Relaxed structures: amorphous As21Ge21Se49S9

A learned potential made each cell by melting and quenching, and DFT then relaxed it at 0 K.

A cell of the glass, with its volume free (As20Ge20S9Se47), relaxed in r2SCAN+rVV10:
96
Lattice="14.0306 0 0 0 14.0306 0 0 0 14.0306" pbc="T T T"
As 2.236 1.319 0.225
Se 7.305 5.154 0.237
Se 4.056 3.183 0.343
S 13.594 10.972 0.484
Ge 2.573 5.101 0.698
S 9.756 7.721 0.897
Se 7.091 1.368 1.109
Ge 8.535 3.284 1.077
Ge 7.81 8.629 1.544
Ge 0.197 4.835 1.564
Ge 4.087 13.239 1.665
Se 3.879 6.744 1.811
As 1.183 10.297 1.898
Se 11.249 13.997 2
Ge 6.016 5.775 2.174
Ge 5.338 2.425 2.337
S 13.62 2.788 2.297
As 10.724 9.24 2.273
Se 8.725 10.627 2.407
Se 13.757 6.787 2.799
Se 5.348 11.369 2.759
Se 1.924 12.499 2.923
Se 9.593 3.595 3.176
Se 6.966 7.488 3.455
Se 4.136 0.898 3.554
Ge 10.054 1.308 3.596
S 5.905 4.107 3.648
Se 13.533 10.118 3.611
Se 8.179 0.057 4.326
Se 10.699 7.842 4.322
Ge 3.617 11.35 4.298
Ge 13.419 2.648 4.555
As 2.715 5.076 4.6
S 3.024 9.214 4.655
Ge 0.576 6.042 4.892
Se 11.618 1.248 5.34
Se 10.867 11.536 5.305
Ge 0.919 9.487 5.406
Se 1.161 1.402 5.467
Se 12.922 4.571 5.82
Ge 10.088 9.402 5.969
As 7.129 11.561 6.007
S 3.88 12.46 6.251
As 9.194 12.992 6.272
S 0.259 7.661 6.449
Se 7.763 9.303 6.405
Se 4.503 3.037 6.612
As 2.886 4.797 6.93
Se 0.747 11.229 6.995
Ge 1.241 2.821 7.403
Se 8.222 3.389 7.519
As 3.031 10.828 7.647
Se 11.126 8.467 7.91
Se 6.757 0.131 8.187
Ge 6.027 3.83 8.214
As 6.511 11.779 8.4
Se 13.152 2.077 8.574
Se 5.873 6.174 8.584
Se 2.592 1.216 8.71
Se 10.962 5.129 9.069
Se 12.525 12.22 9.243
Se 8.737 11.406 9.442
Se 10.098 0.853 9.75
As 9.001 4.015 9.715
Se 0.332 5.279 9.712
Se 0.454 8.852 9.679
Ge 9.786 9.237 9.697
Se 2.901 12.156 9.676
As 0.578 0.75 10.014
Se 5.615 3.025 10.419
As 6.132 0.622 10.454
Ge 12.481 3.755 10.459
As 7.324 5.841 10.472
Se 5.429 9.063 10.597
As 13.308 7.092 10.829
Ge 13.242 10.545 10.794
S 8.528 7.735 10.89
As 10.914 12.94 10.933
As 1.828 2.505 11.211
Ge 4.008 10.811 11.331
As 8.386 1.329 11.421
Se 11.197 9.653 11.679
Se 3.111 0.6 12.145
As 7.051 9.984 12.144
Se 12.491 0.016 12.498
Se 2.369 5.805 12.476
Se 5.664 12.047 12.485
As 0.71 11.593 12.63
Se 2.398 9.863 12.819
Se 8.741 13.502 12.98
As 0.451 7.136 13.081
S 0.674 2.546 13.331
Se 10.34 2.99 13.564
Se 12.874 5.438 13.711
Ge 10.649 0.634 13.87
Se 6.12 8.605 13.932

A cell of the glass, with its volume free (As22Ge22S9Se51), relaxed in r2SCAN+rVV10:
104
Lattice="14.4525 0 0 0 14.4525 0 0 0 14.4525" pbc="T T T"
Se 11.381 4.953 0.51
Se 8.468 2.232 0.701
As 2.99 4.449 0.874
Se 0.895 5.667 1.224
Se 10.557 13.95 1.241
As 1.558 14.228 1.542
Ge 2.367 7.48 1.625
Se 8.212 8.729 1.61
Ge 11.793 11.948 1.633
Ge 3.489 1.285 1.808
Se 4.374 6.231 1.787
Ge 9.811 3.759 1.934
As 6.337 10.137 1.928
S 13.898 12.076 2.36
Se 3.494 11.658 2.514
S 3.017 3.247 2.762
Se 7.382 12.119 2.949
Se 8.521 5.416 3.027
Se 10.768 10.291 3.017
S 11.44 2.716 3.073
Se 0.358 1.034 3.214
Ge 10.514 0.684 3.287
Se 4.987 0.697 3.533
Se 1.653 8.532 3.624
Se 12.426 7.184 3.664
Ge 5.203 12.815 3.686
S 8.381 0.995 3.847
Se 5.661 8.697 3.816
Ge 3.584 9.819 4.05
Ge 13.718 13.547 4.067
As 12.63 9.51 4.372
Se 0.082 4.4 4.77
Se 11.571 13.892 4.99
As 8.004 5.069 5.388
Se 6.391 3.277 5.559
Ge 13.486 6.342 5.613
As 7.322 10.827 5.625
Se 0.63 12.41 5.645
Se 9.56 7.995 5.908
As 8.226 1.766 6.031
As 5.281 12.239 6.079
Se 9.739 3.646 6.226
Se 3.478 10.673 6.24
As 11.271 9.572 6.464
Se 2.899 2.464 6.56
Se 0.305 8.082 6.634
Se 4.274 6.282 6.659
Ge 0.7 3.357 6.801
Se 8.737 12.387 6.774
Se 13.517 1.699 7.295
Se 12.153 5.935 7.545
Se 6.46 9.537 7.668
Ge 3.279 4.438 7.826
Ge 14.28 12.707 7.869
As 12.781 8.221 8.049
Ge 8.459 8.301 8.004
Se 11.949 12.291 8.076
S 1.143 4.842 8.408
S 0.97 10.861 8.549
As 0.45 0.453 8.837
Ge 5.386 6.457 8.77
Se 10.286 1.421 8.866
Se 7.753 6.193 8.869
Se 6.519 0.002 9.042
Ge 8.085 11.362 9.033
S 9.652 9.541 9.379
Se 4.723 4.336 9.687
Se 4.236 11.869 9.747
Ge 11.477 13.955 9.688
Ge 8.518 0.56 10.213
Ge 4.489 8.144 10.387
Se 2.038 8.26 10.413
Se 3.259 0.702 10.684
As 5.778 10.244 10.709
Se 13.535 0.085 10.779
As 1.207 10.679 10.806
Se 10.781 5.117 11.031
Se 9.697 13.035 11.007
As 5.216 13.737 10.976
As 12.4 3.376 11.231
S 13.614 10.01 11.342
Se 7.541 1.974 11.798
Se 1.611 3.592 11.757
Se 13.889 6.546 12.246
Se 4.879 6.719 12.278
As 7.788 8.332 12.442
Se 11.298 1.746 12.696
Ge 2.023 6.826 12.691
Ge 2.573 1.651 12.806
As 14.002 4.217 13.033
As 4.978 10.585 13.019
As 9.328 3.059 13.053
Ge 10.341 6.149 13.186
Se 11.095 8.362 13.21
S 8.132 6.29 13.405
As 14.009 10.308 13.576
Se 11.946 11.605 13.738
As 5.752 8.364 13.8
Se 7 11.64 13.778
Se 0.69 0.785 13.975
As 8.875 9.942 14.04
Se 4.55 1.594 14.132
Se 2.255 8.878 14.182
Ge 13.245 7.911 14.387

A cell of the glass, with its volume free (As20Ge20S9Se47), relaxed in r2SCAN+rVV10:
96
Lattice="13.9892 0 0 0 13.9892 0 0 0 13.9892" pbc="T T T"
As 9.841 5.367 0.108
S 0.936 12.997 0.152
Se 11.705 6.842 0.258
Se 4.421 12.615 0.49
Ge 3.167 7.558 0.566
Se 12.295 2.904 0.939
Ge 2.373 11.464 0.905
S 9.922 9.752 0.958
Se 7.948 6.521 1.187
Se 1.651 5.896 1.348
Ge 6.232 11.302 1.307
As 9.191 1.975 1.594
Se 8.035 12.856 1.609
As 10.499 4.007 2.09
S 4.56 8.026 2.231
Se 11.839 12.217 2.286
Se 7.129 2.734 2.639
As 11.905 7.041 2.609
Se 13.573 8.797 2.584
Se 2.258 0.841 2.889
As 10.054 8.769 2.974
Se 2.031 11.078 3.182
Se 6.228 10.429 3.549
As 1.853 5.924 3.74
As 11.977 10.217 3.729
Ge 7.678 12.263 3.885
As 3.261 8.022 4.093
Se 3.472 4.235 4.296
Ge 11.092 13.211 4.279
Se 10.251 1.447 4.424
Se 13.571 3.295 4.435
Ge 1.861 2.522 4.506
Ge 2.123 13.093 4.539
Ge 7.823 1.633 4.629
S 8.541 5.807 4.562
S 6.568 13.826 5.052
Se 9.541 11.71 5.303
Se 5.046 7.242 5.497
Se 13.046 13.338 5.691
S 11.168 7.548 5.819
As 8.845 7.509 6.025
Ge 13.417 1.691 6.189
As 9.394 4.432 6.174
Se 7.565 2.915 6.587
Se 1.752 1.587 6.721
Se 2.871 10.32 6.68
Se 6.744 10.434 6.945
Se 1.512 6.665 7.031
Ge 4.883 9.029 7.073
Se 13.407 10.057 7.161
Ge 11.717 8.514 7.751
Ge 1.36 8.892 7.8
As 10.776 0.203 7.928
Se 8.708 5.975 7.921
Se 5.047 1.134 7.954
Se 12.021 2.298 7.977
Se 4.406 4.816 8.184
As 4.743 12.731 8.155
Se 9.77 9.571 8.601
Se 2.348 12.811 9.033
As 2.401 5.757 9.125
Se 12.358 6.7 9.132
Se 0.878 3.857 9.16
S 4.89 8.528 9.208
Se 12.114 12.654 9.275
Ge 6.761 10.009 9.476
Se 9.273 0.777 9.771
As 4 2.093 9.869
S 1.576 8.935 10.048
As 5.78 5.471 10.114
Se 5.768 12.26 10.202
Se 7.253 3.641 10.282
Ge 13.629 7.883 10.713
As 2.977 0.129 10.981
As 0.632 0.771 11.012
Ge 10.199 9.539 10.96
Ge 10.631 13.277 11.003
Se 11.585 3.801 11.137
Ge 2.774 11.385 11.143
As 5.966 1.893 11.374
Ge 13.95 4.095 11.356
Se 8.938 7.703 11.749
Se 12.442 9.688 11.703
As 3.971 4.895 11.832
Se 9.278 11.519 11.891
As 0.423 12.444 12.003
Se 0.558 6.265 12.216
S 11.694 0.152 12.785
Se 0.888 2.411 12.795
Se 4.696 6.945 12.833
Ge 11.111 2.309 12.935
Se 8.742 2.417 13.227
Se 5.083 3.195 13.157
Se 6.442 9.797 13.481
Se 1.93 9.443 13.657
Ge 8.383 8.478 13.954

A cell of the glass, with its volume free (As22Ge22S9Se51), relaxed in r2SCAN+rVV10:
104
Lattice="14.5361 0 0 0 14.5361 0 0 0 14.5361" pbc="T T T"
As 4.081 0.12 0.161
Se 1.745 14.03 0.235
Ge 5.161 7.312 0.522
Se 6.857 2.82 0.571
As 4.829 12.336 0.599
Se 3.307 8.766 0.726
Se 13.098 13.646 0.705
Ge 9.083 3.663 0.927
Se 9.164 6.062 1.038
Se 10.048 9.989 1.094
Ge 13.514 10.949 1.094
As 7.068 13.181 1.138
S 0.319 2.459 1.442
As 10.839 13.48 1.558
Ge 13.742 6.723 1.754
S 1.263 5.912 2.048
Ge 1.665 0.843 2.225
Se 3.998 1.256 2.311
Se 1.051 11.267 2.274
S 12.587 4.939 2.469
As 7.463 11.174 2.58
As 5.956 6.518 2.745
Se 9.989 2.564 2.825
As 11.155 11.31 2.793
Ge 0.128 4.146 2.869
Ge 3.82 9.622 2.919
As 3.974 12.124 2.941
Se 13.016 8.484 3.193
Se 4.01 5.434 3.663
Se 5.824 8.642 3.825
Ge 0.345 9.823 3.996
Se 9.153 11.98 4.069
Se 0.648 0.147 4.176
Se 6.461 2.987 4.164
Se 6.008 12.352 4.155
Se 2.335 8.745 4.59
Ge 8.737 3.125 4.747
Se 0.563 3.855 5.183
S 13.811 11.335 5.299
Ge 2.304 13.175 5.27
As 5.538 4.826 5.419
As 12.818 3.215 5.631
Se 9.273 5.256 5.631
Se 4.238 0.301 5.747
Se 9.467 1.347 6.108
Se 10.518 8.388 6.361
Se 14.37 7.671 6.502
Se 12.873 1 6.67
Se 3.977 3.595 6.788
Se 10.961 12.169 6.958
Se 3.747 7.438 7.245
Se 7.249 10.267 7.4
Se 12.598 4.653 7.513
Ge 9.614 10.265 7.521
Se 3.863 11.132 7.484
As 13.096 11.163 7.48
Ge 12.509 8.695 7.613
S 1.196 13.441 7.559
As 10.214 4.826 7.777
As 4.616 0.524 8.078
As 9.765 2.426 8.211
Ge 1.554 7.548 8.163
Ge 14.435 0.63 8.389
Ge 3.647 5.326 8.378
Ge 3.214 13.14 8.62
Se 6.601 13.738 8.623
Se 7.514 3.006 8.853
S 1.465 5.424 8.881
Se 1.436 2.114 9.431
Ge 3.461 10.254 9.638
Se 8.018 7.403 9.715
Se 12.221 7.436 9.657
S 10.199 10.403 9.703
As 7.127 9.691 9.838
Se 1.354 9.163 9.899
Se 13.011 14.013 9.878
Ge 7.315 0.942 10.055
S 5.048 8.854 10.33
Se 4.914 4.974 10.354
Ge 10.115 8.285 10.419
Se 3.101 12.286 10.844
Se 9.469 0.389 10.903
S 14.136 5.097 11.368
Ge 0.57 3.078 11.49
As 0.092 14.186 11.642
Se 5.747 1.239 11.813
As 3.252 5.557 12.037
Se 11.175 12.123 12.271
Se 10.85 4.601 12.403
Se 13.687 1.611 12.664
As 7.307 2.859 12.716
Se 2.517 3.371 12.787
Se 10.139 8.31 12.792
Ge 13.346 12.603 13.036
As 8.979 1.092 13.155
As 13.076 4.908 13.369
As 8.347 6.721 13.35
Se 0.068 10.68 13.383
Se 7.788 12.319 13.516
Se 4.855 5.28 13.844
As 10.715 2.717 13.874
Se 13.262 7.23 14.018
Se 6.938 8.561 14.074
Ge 9.983 11.998 14.307

A cell of the glass, with its volume free (As20Ge20S9Se47), relaxed in r2SCAN+rVV10:
96
Lattice="14.0348 0 0 0 14.0348 0 0 0 14.0348" pbc="T T T"
As 6.028 10.442 0.11
Se 3.154 1.847 0.223
Se 10.087 11.316 0.246
S 6.774 5.066 0.361
As 3.236 12.107 0.467
As 0.876 9.041 0.883
Se 10.754 3.937 1.078
Ge 0.879 12.873 1.23
S 6.356 2.091 1.476
Se 3.095 9.191 1.575
As 9.54 9.421 1.651
Se 13.757 10.884 1.859
Ge 4.433 1.097 2.06
S 6.333 7.894 2.134
Se 11.662 8.255 2.107
S 4.475 12.901 2.196
Se 3.498 5.278 2.337
Ge 5.936 5.707 2.315
As 8.188 1.452 2.672
S 0.071 3.286 2.826
As 9.063 3.849 2.786
As 12.283 4.627 2.837
Ge 3.092 7.6 3.386
Se 0.781 13.579 3.572
Se 10.208 11.005 3.904
Se 11.311 1.187 4.07
Ge 13.642 1.515 4.126
Se 0.822 7.294 4.089
Se 3.521 1.788 4.162
Ge 4.083 4.059 4.384
Se 6.407 4.622 4.37
Ge 11.487 9.029 4.362
As 10.801 3.492 4.557
Se 7.337 1.504 4.926
As 10.183 7.051 5.148
Se 8.01 8.025 5.156
Se 6.803 11.812 5.171
Se 4.629 7.819 5.268
S 2.39 10.728 5.334
Ge 8.574 10.282 5.514
Ge 1.014 8.983 5.725
As 8.418 13.56 5.719
Se 12.934 9.969 5.985
Se 2.687 4.558 6.203
Se 0.354 1.981 6.408
Ge 3.398 6.734 6.952
Se 10.982 6.753 7.375
Se 9.735 10.649 7.549
Ge 2.887 11.302 7.452
Se 4.268 13.223 7.46
S 1.595 7.925 7.606
Se 11.668 13.307 7.746
Ge 12.631 1.445 7.9
Se 10.611 2.708 7.873
Se 7.271 4.108 7.936
Se 7.702 0.126 7.976
As 5.958 11.747 8.422
Se 0.751 11.752 8.425
Se 4.395 9.848 8.529
Ge 9.908 8.509 8.586
Ge 9.909 0.585 8.675
Se 4.497 6.442 9.023
Se 7.678 7.884 9.03
As 5.697 2.818 9.111
As 3.595 4.222 9.358
As 8.359 5.632 9.562
Se 13.427 5.939 9.579
As 13.373 8.337 9.75
Se 13.587 1.683 10.113
Se 11.158 8.807 10.581
Ge 1.343 12.021 10.721
Se 2.71 13.964 10.809
S 9.856 0.415 10.897
Se 8.104 11.284 10.858
As 5.784 11.904 11.022
S 6.814 5.598 11.176
Ge 11.588 1.728 11.462
As 6.28 3.405 11.477
Se 10.65 3.902 11.538
Se 2.533 10.199 11.598
Se 3.909 3.889 11.726
Ge 12.723 5.072 11.664
Se 13.343 12.129 11.943
Se 6.055 0.048 12.142
As 0.522 8.935 12.194
Se 1.964 7.016 12.314
Se 5.438 8.666 12.668
Se 0.337 3.806 12.813
Ge 3.801 13.953 12.935
Ge 8.179 10.475 13.092
As 0.082 0.035 13.171
Se 12.51 6.793 13.308
Se 9.04 8.093 13.439
Se 11.99 0.939 13.7
As 0.629 5.918 14.019
Ge 6.815 7.325 14.024

A cell of the glass, with its volume free (As22Ge22S9Se51), relaxed in r2SCAN+rVV10:
104
Lattice="14.4411 0 0 0 14.4411 0 0 0 14.4411" pbc="T T T"
Se 0.711 9.346 0.082
S 10.7 8.16 0.245
As 13.498 3.71 0.42
Se 6.278 2.631 0.477
Se 8.502 5.427 0.47
Se 12.191 11.72 0.583
Se 1.074 5.01 0.677
Se 6.295 13.349 0.68
S 4.597 5.873 0.855
Ge 8.592 7.741 0.997
Se 1.5 12.856 1.047
Se 9.327 1.614 1.175
Ge 4.215 1.807 1.412
Ge 6.435 4.764 1.444
Se 14.333 1.863 1.768
Se 11.856 4.738 1.883
Ge 7.926 14.383 2.058
As 11.122 0.252 2.164
As 4.727 14.02 2.399
Ge 1.286 3.613 2.574
Se 14.083 7.8 2.589
Se 3.063 9.477 2.647
Se 9.61 12.869 2.713
S 3.365 2.998 3.148
Se 8.625 8.443 3.282
As 4.838 8.078 3.412
Ge 13.189 5.862 3.491
Se 13.25 12.79 3.586
Se 6.427 0.587 3.804
Se 6.504 4.951 3.797
As 8.891 4.593 3.93
Se 11.124 1.515 4.235
Se 3.407 6.337 4.216
Ge 1.615 8.148 4.179
S 0.334 4.492 4.423
As 9.415 6.827 4.89
As 12.174 11.132 4.988
Ge 12.536 14.375 5.225
Se 11.77 6.504 5.334
Se 5.325 9.324 5.548
Se 1.476 11.734 5.483
S 8.976 3.766 6.048
As 14.291 10.008 6.011
Se 4.543 13.317 5.955
Se 7.955 11.512 6.25
Se 14.336 0.967 6.364
Se 5.205 3.1 6.551
Se 11.379 12.792 6.58
As 3.474 8.434 6.672
Ge 7.136 4.335 7.174
Se 6.733 6.659 7.18
Ge 6.527 13.159 7.249
Ge 3.001 12.046 7.3
Se 7.951 0.608 7.37
Se 2.111 3.051 7.785
As 4.436 6.349 7.795
As 14.323 13.42 7.812
Se 0.881 6.498 7.874
As 7.881 9.777 7.862
Se 13.815 10.367 8.348
As 11.603 1.654 8.446
As 3.427 10.001 8.622
As 4.315 3.386 8.781
Se 12.905 3.709 8.901
Se 11.659 7.258 8.882
Se 2.021 13.592 8.876
Ge 13.922 8.069 8.995
Ge 5.778 10.472 9.059
S 5.921 12.688 9.317
Ge 7.079 1.534 9.384
Se 7.741 3.805 9.404
S 9.184 10.846 9.427
As 13.207 0.23 9.684
S 4.874 1.321 9.675
As 0.766 2.729 9.761
Ge 1.943 6.45 10.058
As 4.286 7.326 10.09
Se 11.383 13.295 10.489
Ge 10.415 1.011 10.619
As 11.268 4.232 10.902
Se 0.519 8.047 11.132
Ge 11.185 7.643 11.159
Se 8.155 0.729 11.333
Se 1.572 4.368 11.256
Ge 8.399 9.919 11.284
Se 8.84 7.577 11.394
Se 6.04 9.886 11.355
Se 5.545 5.824 11.558
Se 12.169 9.719 11.718
As 2.652 11.18 11.752
As 0.295 12.081 11.758
Se 0.473 14.411 12.185
Se 11.521 2.348 12.314
Se 12.161 5.806 12.4
Se 3.971 13.05 12.406
S 3.257 7.992 13.034
Se 9.002 11.313 13.123
Ge 5.241 7.122 13.563
Ge 10.966 10.167 13.722
Ge 2.294 14.154 13.652
Se 2.916 1.959 13.891
As 2.968 10.018 14.028
Ge 14.416 11.535 14.134
Se 6.721 8.845 14.407
